Relaxed surfaces of CdAsPK4Hg (R3m)

Miller indices refer to the conventional cell with roughly a = 5.8 Å, c = 28.3 Å. A slab's termination, or an adsorbate's site, needn't be the most stable one. Unless it was free, the lattice is the bulk crystal's, which may come from another functional.

A (0001) slab (2 As, 2 Cd, 2 Hg, 8 K and 2 P atoms), relaxed in r2SCAN with the first 8 atoms held:
16
Lattice="5.7423 0 0 -2.8712 4.973 0 0 0 33.1357" pbc="T T F"
K 0 0 12.623
As 0 3.315 13.749
K 2.871 1.658 14.868
Hg 0 0 15.92
K 0 3.315 17.216
P 2.871 1.658 18.3
K 0 0 19.247
Cd 2.871 1.658 20.694
K 0 0 7.947
P 0 3.315 8.854
K 2.871 1.658 9.72
Cd 0 3.315 11.26
K 0 3.315 22.165
As 2.871 1.658 23.188
K 0 0 24.212
Hg 0 3.315 25.629

A (11-20) slab (4 As, 4 Cd, 4 Hg, 16 K and 4 P atoms), relaxed in r2SCAN with the first 16 atoms held:
32
Lattice="9.946 0 0 3.3153 9.4357 0 0 0 24.1735" pbc="T T F"
Cd 4.973 0.028 10.651
K 1.658 1.393 10.651
As 4.973 2.519 10.651
K 8.288 3.638 10.651
Hg 1.658 4.69 10.651
K 4.973 5.986 10.651
P 8.288 7.07 10.651
K 11.604 8.018 10.651
Cd 9.946 0.028 13.522
K 6.631 1.393 13.522
As 9.946 2.519 13.522
K 3.315 3.638 13.522
Hg 6.631 4.69 13.522
K 9.946 5.986 13.522
P 3.315 7.07 13.522
K 6.631 8.018 13.522
Hg 7.924 4.138 6.578
K 6.425 7.265 7.582
Cd 0.117 0.077 7.71
K 3.298 3.835 7.701
As 9.984 2.601 7.865
K 10.236 6.067 7.877
K 6.812 1.343 7.975
P 3.301 7.142 8.034
P 8.274 7.142 16.139
K 1.839 1.343 16.199
As 5.011 2.601 16.308
K 5.263 6.067 16.296
Cd 5.09 0.077 16.464
K 8.271 3.835 16.472
K 11.398 7.265 16.592
Hg 2.951 4.138 17.595

A (0001) slab (2 As, 2 Cd, 2 Hg, 8 K and 2 P atoms), relaxed in r2SCAN with the first 8 atoms held:
16
Lattice="5.7423 0 0 -2.8712 4.973 0 0 0 33.3793" pbc="T T F"
Cd 2.871 1.658 12.554
K 0 3.315 13.919
As 2.871 1.658 15.045
K 0 0 16.164
Hg 0 3.315 17.216
K 2.871 1.658 18.512
P 0 0 19.595
K 0 3.315 20.543
Hg 0 0 7.645
K 0 3.315 9.155
P 2.871 1.658 10.148
K 0 0 11.101
Cd 0 0 21.993
K 2.871 1.658 23.545
As 0 0 24.485
K 0 3.315 25.425

A (10-11) slab (6 As, 6 Cd, 6 Hg, 24 K and 6 P atoms), relaxed in r2SCAN with the first 22 atoms held:
48
Lattice="5.7423 0 0 0 19.1605 0 0 0 30.254" pbc="T T F"
K 0 8.47 12.102
K 2.871 18.051 12.102
Hg 0 5.193 12.678
Hg 2.871 14.773 12.678
K 0 1.946 13.248
K 2.871 11.526 13.248
K 2.871 6.756 14.086
K 0 16.336 14.086
As 2.871 3.342 14.686
As 0 12.922 14.686
Cd 2.871 0.888 15.117
Cd 0 10.468 15.117
P 0 8.111 15.532
P 2.871 17.691 15.532
K 0 4.73 16.125
K 2.871 14.311 16.125
K 2.871 9.331 17
K 0 18.911 17
Hg 2.871 6.054 17.576
Hg 0 15.634 17.576
K 2.871 2.806 18.146
K 0 12.387 18.146
Hg 0 17.352 7.588
K 2.871 1.37 8.187
K 0 11.187 8.278
K 2.871 15.404 9.207
K 0 5.889 9.298
As 0 2.431 9.773
As 2.871 12.011 9.808
Cd 2.871 9.506 10.093
Cd 0 19.14 10.193
P 2.871 7.173 10.684
P 0 16.762 10.667
K 2.871 3.849 11.219
K 0 13.434 11.279
K 0 7.658 18.855
K 2.871 17.164 18.889
As 0 4.274 19.649
As 2.871 13.857 19.569
Cd 2.871 11.416 20.148
Cd 0 1.821 20.167
P 2.871 9.003 20.343
P 0 18.582 20.392
K 2.871 5.781 20.916
K 0 15.183 20.975
K 2.871 0.184 21.89
K 0 9.423 22.012
Hg 0 5.489 22.543

A (11-26) slab (5 As, 5 Cd, 5 Hg, 20 K and 5 P atoms), relaxed in r2SCAN with the first 14 atoms held:
40
Lattice="9.946 0 0 3.3153 11.0457 0 0 0 27.9103" pbc="T T F"
K 3.315 7.203 12.122
K 4.973 1.787 12.187
P 6.631 8.129 12.685
As 8.288 2.749 12.772
K 9.946 8.939 13.178
K 1.658 3.705 13.354
Hg 4.973 4.604 13.901
Cd 6.631 10.174 13.93
K 9.946 0.295 14.64
K 8.288 5.711 14.575
P 11.604 6.637 15.138
As 3.315 1.257 15.225
K 4.973 7.446 15.631
K 6.631 2.212 15.807
Hg 5.633 9.47 7.33
K 6.925 0.374 7.965
K 3.051 7.327 8.222
P 3.851 0.322 8.471
Cd 3.738 2.621 9.033
K 10.358 2.787 9.785
K 8.409 8.815 9.916
As 3.211 4.689 10.314
Hg 10.409 6.034 10.276
P 11.67 9.576 10.281
K 4.992 10.218 10.645
K 6.654 5.271 10.974
Cd 8.265 0.611 11.477
Cd 11.63 8.683 16.404
K 3.303 4.203 16.915
K 8.253 10.165 17.281
P 6.753 4.758 17.485
Hg 9.483 3.397 17.561
As 11.53 10.826 17.677
K 1.531 0.555 18.053
K 9.495 6.63 18.157
Cd 6.195 6.68 18.823
K 6.883 2.25 19.625
As 6.174 9 19.644
K 3.013 8.94 20.037
Hg 4.362 0.099 20.584
